Relaxed point defects in LuAl2YO6 (Ibca)

Each is one defect in a periodic cell, named by the atoms that it adds and removes. Nearby atoms may have rearranged, and its site needn't be the most stable one. Unless it was free, the lattice is the bulk crystal's, which may come from another functional.

One interstitial Cu atom (Al16CuLu8O48Y8, charge +1), loosely relaxed in r2SCAN:
81
Lattice="6.1011 6.1282 -6.1186 6.1011 6.1282 6.1186 6.1011 -6.1282 -6.1186" pbc="T T T"
O 11.851 0.744 -10.266
Al 10.641 0.016 -9.186
Al 9.146 -3.028 -9.144
O 13.375 2.833 -8.874
O 9.506 1.246 -8.591
Al 12.076 3.193 -7.672
O 8.516 3.402 -7.378
O 8.104 -0.391 -6.917
O 6.827 -4.139 -6.529
O 11.399 2.019 -6.536
O 12.92 4.171 -6.476
Al 9.173 -1.564 -6.157
Al 9.151 4.514 -6.166
Lu 6.144 -0.042 -6.111
Lu 12.187 0.009 -6.149
Y 9.137 1.558 -6.121
Y 15.225 4.578 -6.108
Lu 12.168 6.152 -6.066
O 6.84 1.963 -5.739
O 8.028 5.675 -5.473
O 10.231 -0.399 -5.358
O 14.156 6.525 -5.327
O 8.568 -2.692 -4.945
O 9.727 3.435 -4.873
O 14.648 2.754 -4.783
Y 6.03 -3.072 -4.59
Al 6.064 3.007 -4.565
Y 12.193 3.072 -4.543
O 6.514 -0.79 -4.116
O 12.555 0.773 -4.146
O 11.763 5.394 -4.094
O 8.8 1.222 -3.656
O 15.596 4.917 -3.639
O 9.358 7.349 -3.608
O 7.334 3.567 -3.456
O 4.842 2.454 -3.424
Lu 7.596 5.728 -3.365
O 13.415 8.565 -3.434
Al 9.167 -2.937 -3.203
Lu 10.65 0.031 -3.086
Lu 13.748 6.131 -3.059
Al 15.206 9.184 -3.066
Lu 4.548 -0.05 -3.016
Al 7.674 -0.016 -3.044
Al 9.162 3.002 -3.044
Al 10.569 6.147 -3.02
O 4.772 -2.406 -2.712
O 10.95 2.446 -2.689
O 13.422 3.704 -2.672
O 8.861 -1.22 -2.471
O 2.686 1.225 -2.45
O 9.441 4.875 -2.443
O 6.482 0.724 -1.964
O 5.758 5.333 -2.039
O 11.771 6.883 -1.956
Cu 7.913 7.659 -1.699
Y 6.075 3.022 -1.55
Al 12.184 3.075 -1.579
Y 12.195 9.179 -1.561
O 3.664 3.429 -1.26
O 8.522 2.69 -1.233
O 9.744 8.774 -1.116
O 4.121 -0.423 -0.764
O 10.172 0.403 -0.784
O 11.413 4.14 -0.408
O 8.191 6.501 -0.356
Lu 12.137 0.017 -0.071
Y 3.005 1.555 -0.057
Al 9.111 1.565 0.004
Y 9.148 4.528 0.047
Al 9.325 7.724 0.297
O 5.287 1.988 0.414
O 6.813 4.138 0.381
O 11.443 10.278 0.418
O 10.358 6.497 0.928
O 9.743 2.671 1.245
Al 6.084 3.062 1.566
O 8.756 4.882 2.443
O 4.847 3.645 2.693
Al 7.647 6.134 3.035
O 6.448 5.375 4.095

One interstitial Cu atom (Al16CuLu8O48Y8, charge +3), loosely relaxed in r2SCAN:
81
Lattice="6.1011 6.1282 -6.1186 6.1011 6.1282 6.1186 6.1011 -6.1282 -6.1186" pbc="T T T"
O 11.777 0.783 -10.252
Al 10.734 -0.059 -9.179
O 13.423 2.392 -8.753
O 9.328 0.728 -8.342
Cu 8.83 -1.116 -7.992
Al 12.163 3.036 -7.702
O 8.581 3.385 -7.413
O 12.925 4.144 -6.564
O 6.872 -4.149 -6.512
O 11.388 1.985 -6.524
O 8.113 -0.638 -6.429
Y 15.206 4.586 -6.32
Al 9.137 4.543 -6.159
Lu 12.25 0.051 -6.109
Lu 6.098 6.126 -6.104
Y 9.143 1.579 -5.99
O 6.842 1.998 -5.755
Al 9.345 -1.649 -5.596
O 14.156 6.539 -5.487
O 8.079 5.718 -5.364
O 10.327 -0.303 -5.172
O 14.621 2.716 -4.991
O 9.759 3.46 -4.887
O 8.494 -2.839 -4.715
Al 6.095 3.069 -4.559
Y 12.175 3.101 -4.594
Y 6.131 -3.053 -4.546
O 11.833 5.399 -4.187
O 6.484 -0.73 -4.148
O 12.622 0.844 -4.118
O 8.802 1.278 -3.645
O 9.515 7.322 -3.64
O 15.657 4.759 -3.542
Lu 13.566 6.591 -3.453
O 13.454 8.72 -3.458
O 4.847 2.443 -3.431
O 7.336 3.682 -3.449
Al 7.677 0.023 -3.073
Lu 4.578 0.069 -3.111
Al 9.151 3.097 -3.064
Lu 7.692 6.112 -3.068
Al 10.645 6.098 -3.074
Lu 10.692 0.126 -3.002
Al 9.14 9.101 -3.01
O 4.83 -2.496 -2.719
O 10.994 2.49 -2.702
O 13.543 3.663 -2.641
O 8.811 -1.216 -2.473
O 2.724 1.285 -2.468
O 9.525 4.88 -2.463
O 11.886 6.898 -2.051
O 6.479 0.784 -2.029
O 5.788 5.37 -1.977
Y 6.169 3.078 -1.557
Al 12.22 3.067 -1.553
Y 12.168 9.246 -1.556
O 8.555 2.731 -1.258
O 9.798 8.814 -1.277
O 3.755 3.58 -0.953
O 4.068 -0.398 -0.849
O 10.236 0.435 -0.776
O 8.114 6.51 -0.798
O 11.439 4.143 -0.395
Lu 6.025 -0.028 -0.118
Al 9.164 7.698 -0.063
Y 3.027 1.533 0.014
Al 9.167 1.617 -0.036
Y 9.152 4.587 -0.04
Lu 12.169 6.141 -0.027
O 5.374 1.966 0.411
O 6.859 4.179 0.379
O 11.384 10.291 0.425
O 10.244 6.569 0.752
O 9.677 2.685 1.298
Al 6.066 3.139 1.533
O 8.811 5.013 2.419
O 4.819 3.675 2.643
Al 9.141 8.998 2.81
Al 9.121 3.34 3.009
Al 7.667 6.192 3.069
O 6.504 5.392 4.13

One interstitial Cu atom (Al16CuLu8O48Y8, charge -1), loosely relaxed in r2SCAN:
81
Lattice="6.1011 6.1282 -6.1186 6.1011 6.1282 6.1186 6.1011 -6.1282 -6.1186" pbc="T T T"
O 11.782 0.698 -10.257
Al 10.573 -0.027 -9.165
O 13.419 2.378 -8.785
O 9.466 1.267 -8.646
Cu 8.3 -1.379 -7.811
Al 12.184 3.018 -7.696
O 8.51 3.424 -7.36
O 12.95 4.121 -6.555
O 6.863 -4.172 -6.515
O 11.438 1.965 -6.501
Lu 6.252 -0.112 -6.196
Al 9.143 4.554 -6.153
Y 15.224 4.581 -6.234
Lu 6.108 6.114 -6.123
Y 9.142 1.536 -6.022
Al 9.157 -1.499 -5.757
O 6.799 1.997 -5.775
O 14.166 6.565 -5.505
O 8.081 5.72 -5.361
O 10.456 -0.43 -5.242
O 8.082 -0.211 -5.156
O 14.692 2.666 -5.019
O 9.768 3.454 -4.905
O 8.527 -2.831 -4.782
Al 6.089 3.072 -4.587
Y 12.159 3.078 -4.587
Y 6.045 -3.095 -4.54
O 11.845 5.411 -4.22
O 6.177 -0.938 -4.066
O 12.64 0.788 -4.145
O 15.519 4.875 -3.682
O 9.503 7.333 -3.671
O 8.88 1.351 -3.546
O 4.84 2.49 -3.46
O 7.318 3.7 -3.462
O 13.446 8.692 -3.474
Al 7.669 -0.045 -3.37
Lu 13.67 6.508 -3.334
Lu 4.552 0.022 -3.122
Lu 10.651 0.081 -3.061
Lu 7.669 6.113 -3.089
Al 10.654 6.118 -3.108
Al 9.149 9.154 -3.057
Al 3.068 -3.032 -3.043
Al 9.167 3.093 -3.046
O 13.474 3.379 -2.815
O 10.985 2.484 -2.701
O 4.808 -2.56 -2.636
O 8.786 -1.228 -2.524
O 2.74 1.24 -2.504
O 9.532 4.884 -2.512
O 6.514 0.76 -2.152
O 11.825 6.939 -2.058
O 5.71 5.386 -2.001
Al 12.236 3.036 -1.583
Y 6.096 3.096 -1.582
Y 12.189 9.208 -1.578
O 8.55 2.768 -1.252
O 9.778 8.843 -1.305
O 3.714 3.48 -1.048
O 4.1 -0.398 -0.821
O 10.246 0.418 -0.798
O 8.153 6.506 -0.84
O 11.417 4.087 -0.431
Lu 6.103 -0.012 -0.18
Al 9.172 1.613 -0.079
Al 9.233 7.678 -0.101
Y 3.06 1.589 -0.006
Y 9.202 4.587 -0.004
Lu 6.185 6.154 -0.025
O 5.414 1.951 0.386
O 6.886 4.158 0.363
O 11.404 10.279 0.372
O 10.312 6.54 0.683
O 9.748 2.69 1.218
Al 6.08 3.124 1.523
O 8.826 4.91 2.445
O 4.854 3.644 2.668
Al 9.144 9.057 2.826
Al 7.685 6.14 3.049
O 6.493 5.391 4.11

One interstitial Cu atom (Al16CuLu8O48Y8, charge -3), loosely relaxed in r2SCAN:
81
Lattice="6.1011 6.1282 -6.1186 6.1011 6.1282 6.1186 6.1011 -6.1282 -6.1186" pbc="T T T"
Lu 12.176 -0.004 -12.153
O 11.738 0.703 -10.157
Al 10.511 -0.041 -8.891
O 9.406 1.413 -8.774
O 13.409 2.46 -8.818
Cu 8.227 -1.169 -7.868
Al 12.206 3.094 -7.696
O 8.508 3.497 -7.402
O 6.83 -4.171 -6.476
O 11.5 2.014 -6.515
O 12.972 4.17 -6.523
Y 9.18 1.512 -6.344
Lu 6.329 -0.089 -6.195
Lu 12.109 -0.033 -6.22
Al 9.159 4.552 -6.138
Y 15.237 4.572 -6.102
Al 9.361 -1.478 -5.89
O 6.825 1.981 -5.77
O 14.167 6.613 -5.5
O 8.069 5.703 -5.362
O 8.311 -0.212 -5.189
O 10.853 -1.182 -4.953
O 8.601 -2.8 -4.855
O 14.691 2.669 -4.898
O 9.814 3.44 -4.932
Al 6.119 3.041 -4.579
Y 12.207 3.055 -4.57
Y 6.047 -3.08 -4.541
O 12.587 0.78 -4.181
O 11.84 5.449 -4.202
O 6.269 -0.885 -4.111
O 15.545 4.893 -3.657
O 9.438 7.309 -3.666
O 8.963 1.312 -3.495
O 4.887 2.439 -3.458
O 7.399 3.622 -3.513
Al 7.753 -0.053 -3.405
Lu 13.58 6.704 -3.367
Lu 4.571 0.027 -3.14
Al 9.21 3.071 -3.094
Lu 7.641 6.095 -3.091
Al 10.631 6.144 -3.097
Lu 10.655 0.049 -3
Al 9.129 9.155 -3.036
O 13.499 3.364 -2.754
O 11.017 2.522 -2.687
O 4.819 -2.456 -2.644
O 8.817 -1.237 -2.531
O 2.738 1.202 -2.486
O 9.525 4.889 -2.508
O 6.557 0.72 -2.147
O 5.881 5.222 -2.081
O 11.758 6.972 -2.029
Y 6.209 3.04 -1.591
Al 12.253 3.07 -1.555
Y 12.19 9.21 -1.539
O 8.601 2.752 -1.289
O 3.673 3.363 -1.23
O 9.654 8.865 -1.204
O 4.117 -0.388 -0.793
O 10.25 0.411 -0.763
O 8.073 6.54 -0.807
O 11.443 4.128 -0.416
Lu 6.101 0.037 -0.151
Al 9.19 1.639 -0.073
Y 9.18 4.624 -0.068
Y 3.047 1.593 0.002
Al 9.165 7.682 -0.024
O 6.997 4.141 0.284
O 5.39 2.02 0.397
O 11.428 10.27 0.407
O 10.309 6.543 0.674
O 9.767 2.76 1.183
Al 5.905 3.373 1.497
O 8.822 4.963 2.409
O 7.284 2.733 2.599
O 4.82 3.374 2.901
Al 9.132 3.195 3.002
Al 7.66 6.165 3.027
Al 9.201 9.094 2.999
O 6.482 5.442 4.137

One interstitial Cu atom (Al16CuLu8O48Y8, charge -2, atomic moments summing to 0.6 μB), loosely relaxed in r2SCAN:
81
Lattice="6.1011 6.1282 -6.1186 6.1011 6.1282 6.1186 6.1011 -6.1282 -6.1186" pbc="T T T"
O 11.774 0.713 -10.237
Al 10.555 0.002 -9.099
O 9.465 1.384 -8.751
O 13.402 2.42 -8.793
Cu 8.331 -1.19 -7.853
Al 12.187 3.074 -7.694
O 8.511 3.477 -7.394
O 6.851 -4.178 -6.5
O 11.462 1.99 -6.514
O 12.948 4.158 -6.525
Y 9.154 1.532 -6.263
Lu 6.337 -0.081 -6.182
Lu 12.17 -0.016 -6.183
Al 9.162 4.556 -6.146
Y 15.225 4.568 -6.137
Lu 6.1 6.111 -6.097
Al 9.293 -1.539 -5.816
O 6.832 1.991 -5.734
O 14.173 6.608 -5.5
O 8.078 5.708 -5.367
O 8.3 -0.232 -5.16
O 10.822 -1.166 -5.012
O 14.678 2.668 -4.903
O 9.8 3.452 -4.923
O 8.558 -2.843 -4.816
Al 6.103 3.064 -4.566
Y 12.196 3.077 -4.57
Y 6.072 -3.08 -4.543
O 12.59 0.789 -4.173
O 11.844 5.455 -4.204
O 6.26 -0.881 -4.098
O 15.54 4.908 -3.684
O 9.447 7.301 -3.651
O 8.946 1.327 -3.519
O 7.364 3.677 -3.479
Al 7.736 -0.045 -3.382
O 4.868 2.469 -3.44
Lu 13.608 6.668 -3.354
Lu 4.57 0.03 -3.132
Al 9.204 3.08 -3.081
Lu 7.649 6.096 -3.086
Al 10.641 6.135 -3.088
Lu 10.646 0.038 -3.014
Al 9.128 9.135 -3.015
O 4.822 -2.467 -2.652
O 11.01 2.503 -2.694
O 13.482 3.442 -2.746
O 8.804 -1.24 -2.517
O 2.722 1.218 -2.488
O 9.531 4.886 -2.5
O 6.552 0.749 -2.143
O 5.763 5.323 -2.055
O 11.787 6.949 -2.024
Al 12.244 3.041 -1.566
Y 6.188 3.065 -1.582
Y 12.191 9.193 -1.546
O 8.594 2.754 -1.289
O 3.634 3.405 -1.206
O 9.669 8.847 -1.207
O 4.117 -0.385 -0.802
O 10.251 0.407 -0.782
O 8.09 6.521 -0.791
O 11.484 4.133 -0.43
Lu 6.104 0.04 -0.15
Al 9.191 1.633 -0.082
Y 9.211 4.615 -0.059
Y 3.052 1.573 -0.003
Al 9.178 7.676 -0.015
O 7.004 4.149 0.289
O 5.38 2.032 0.382
O 11.42 10.274 0.398
O 10.328 6.547 0.685
O 9.78 2.745 1.179
Al 5.918 3.361 1.496
O 8.83 4.958 2.411
O 7.299 2.699 2.599
O 4.82 3.406 2.888
Al 9.15 3.183 3.007
Al 7.666 6.158 3.021
Al 9.177 9.093 2.984
O 6.484 5.414 4.106

One interstitial Cu atom (Al16CuLu8O48Y8, atomic moments summing to 0.7 μB), loosely relaxed in r2SCAN:
81
Lattice="6.1011 6.1282 -6.1186 6.1011 6.1282 6.1186 6.1011 -6.1282 -6.1186" pbc="T T T"
Lu 12.192 0.003 -12.208
O 11.773 0.732 -10.227
Al 10.573 -0.024 -9.153
O 13.434 2.415 -8.786
O 9.445 1.238 -8.56
Cu 7.986 -1.456 -7.862
Al 12.197 3.047 -7.699
O 8.547 3.44 -7.355
O 6.851 -4.147 -6.484
O 11.435 1.985 -6.523
O 12.952 4.135 -6.54
O 8.245 -0.367 -6.265
Y 15.231 4.575 -6.183
Y 9.161 1.586 -6.074
Al 9.139 4.563 -6.121
Al 9.363 -1.607 -5.777
O 6.818 1.976 -5.762
O 14.152 6.561 -5.504
O 8.072 5.731 -5.345
O 10.445 -0.404 -5.164
O 14.71 2.675 -4.988
O 9.763 3.458 -4.877
O 8.564 -2.784 -4.775
Al 6.106 3.059 -4.576
Y 12.178 3.075 -4.579
Y 6.112 -3.067 -4.549
O 6.461 -0.778 -4.177
O 11.837 5.398 -4.189
O 12.657 0.785 -4.136
O 8.803 1.261 -3.671
O 9.483 7.333 -3.665
O 15.492 4.891 -3.642
O 13.45 8.721 -3.453
O 4.864 2.492 -3.446
O 7.333 3.689 -3.45
Lu 13.655 6.535 -3.369
Lu 4.59 -0.037 -3.14
Al 7.67 -0.004 -3.136
Al 9.144 3.081 -3.066
Lu 7.658 6.118 -3.069
Al 10.643 6.122 -3.094
Al 3.07 -3.015 -3.047
Lu 10.689 0.077 -3.024
Al 9.162 9.151 -3.034
O 13.465 3.181 -2.798
O 4.861 -2.458 -2.692
O 10.927 2.452 -2.697
O 8.807 -1.214 -2.477
O 2.824 1.196 -2.483
O 9.523 4.886 -2.486
O 6.473 0.758 -2.061
O 11.793 7.027 -2.084
O 5.689 5.38 -1.972
Al 12.167 3.043 -1.564
Y 6.1 3.086 -1.578
Y 12.193 9.237 -1.56
O 8.535 2.726 -1.268
O 9.777 8.844 -1.279
O 3.684 3.504 -1.089
O 4.097 -0.408 -0.794
O 10.244 0.423 -0.778
O 8.135 6.513 -0.819
O 11.349 4.063 -0.351
Lu 12.252 6.057 -0.164
Lu 6.066 -0.019 -0.108
Al 9.168 1.609 -0.057
Al 9.22 7.68 -0.074
Y 3.048 1.562 -0.018
Y 9.154 4.562 0.01
Lu 6.175 6.169 -0.006
O 5.379 1.972 0.409
O 6.858 4.161 0.363
O 11.423 10.284 0.398
O 10.28 6.518 0.72
O 9.717 2.664 1.26
Al 6.081 3.128 1.547
O 8.83 4.904 2.445
O 4.853 3.664 2.685
Al 9.174 9.049 2.874
Al 7.712 6.151 3.063
O 6.513 5.419 4.139

One interstitial Cu atom (Al16CuLu8O48Y8, charge +2, atomic moments summing to 1 μB), loosely relaxed in r2SCAN:
81
Lattice="6.1011 6.1282 -6.1186 6.1011 6.1282 6.1186 6.1011 -6.1282 -6.1186" pbc="T T T"
O 11.791 0.778 -10.256
Al 10.69 -0.05 -9.205
O 13.429 2.4 -8.753
O 9.363 0.853 -8.403
Cu 8.764 -1.132 -8.023
Al 12.171 3.03 -7.692
O 8.57 3.402 -7.394
O 12.934 4.137 -6.552
O 6.881 -4.145 -6.504
O 11.401 1.985 -6.508
O 8.111 -0.559 -6.399
Y 15.223 4.583 -6.249
Lu 12.239 0.041 -6.121
Al 9.14 4.547 -6.145
Lu 6.111 6.131 -6.104
Y 9.14 1.56 -6.028
Al 9.317 -1.628 -5.656
O 6.837 1.997 -5.744
O 14.15 6.557 -5.506
O 8.087 5.724 -5.351
O 10.342 -0.329 -5.168
O 14.61 2.689 -4.989
O 9.756 3.45 -4.884
O 8.508 -2.814 -4.714
Al 6.098 3.075 -4.556
Y 12.177 3.093 -4.579
Y 6.13 -3.052 -4.541
O 11.838 5.394 -4.184
O 6.451 -0.741 -4.122
O 12.622 0.823 -4.125
O 15.618 4.804 -3.66
O 8.793 1.268 -3.647
O 9.515 7.331 -3.631
Lu 13.602 6.593 -3.457
O 13.465 8.725 -3.456
O 4.842 2.459 -3.438
O 7.333 3.684 -3.439
Al 7.666 0.015 -3.072
Lu 4.57 0.065 -3.112
Al 9.146 3.089 -3.067
Lu 7.682 6.116 -3.069
Al 10.651 6.103 -3.076
Lu 10.679 0.108 -3.006
Al 9.147 9.121 -3.001
O 4.833 -2.511 -2.703
O 10.984 2.47 -2.698
O 13.522 3.622 -2.658
O 8.805 -1.214 -2.452
O 2.727 1.282 -2.477
O 9.527 4.881 -2.468
O 11.893 6.898 -2.054
O 6.47 0.794 -2.027
O 5.756 5.374 -1.994
Al 12.218 3.051 -1.558
Y 12.186 9.24 -1.551
Y 6.133 3.083 -1.548
O 8.556 2.734 -1.262
O 9.795 8.819 -1.262
O 3.766 3.551 -0.961
O 4.071 -0.395 -0.84
O 10.246 0.432 -0.768
O 8.109 6.502 -0.804
O 11.443 4.137 -0.403
Lu 6.035 -0.034 -0.114
Al 9.159 7.688 -0.063
Y 3.05 1.556 0.022
Al 9.173 1.62 -0.046
Y 9.156 4.579 -0.034
Lu 12.181 6.134 -0.024
O 5.394 1.946 0.443
O 6.857 4.175 0.382
O 11.416 10.287 0.402
O 10.233 6.557 0.753
O 9.692 2.69 1.283
Al 6.07 3.138 1.546
O 8.818 4.987 2.438
O 4.836 3.672 2.677
Al 9.136 9.024 2.812
Al 9.136 3.291 3.03
Al 7.673 6.183 3.066
O 6.506 5.397 4.13
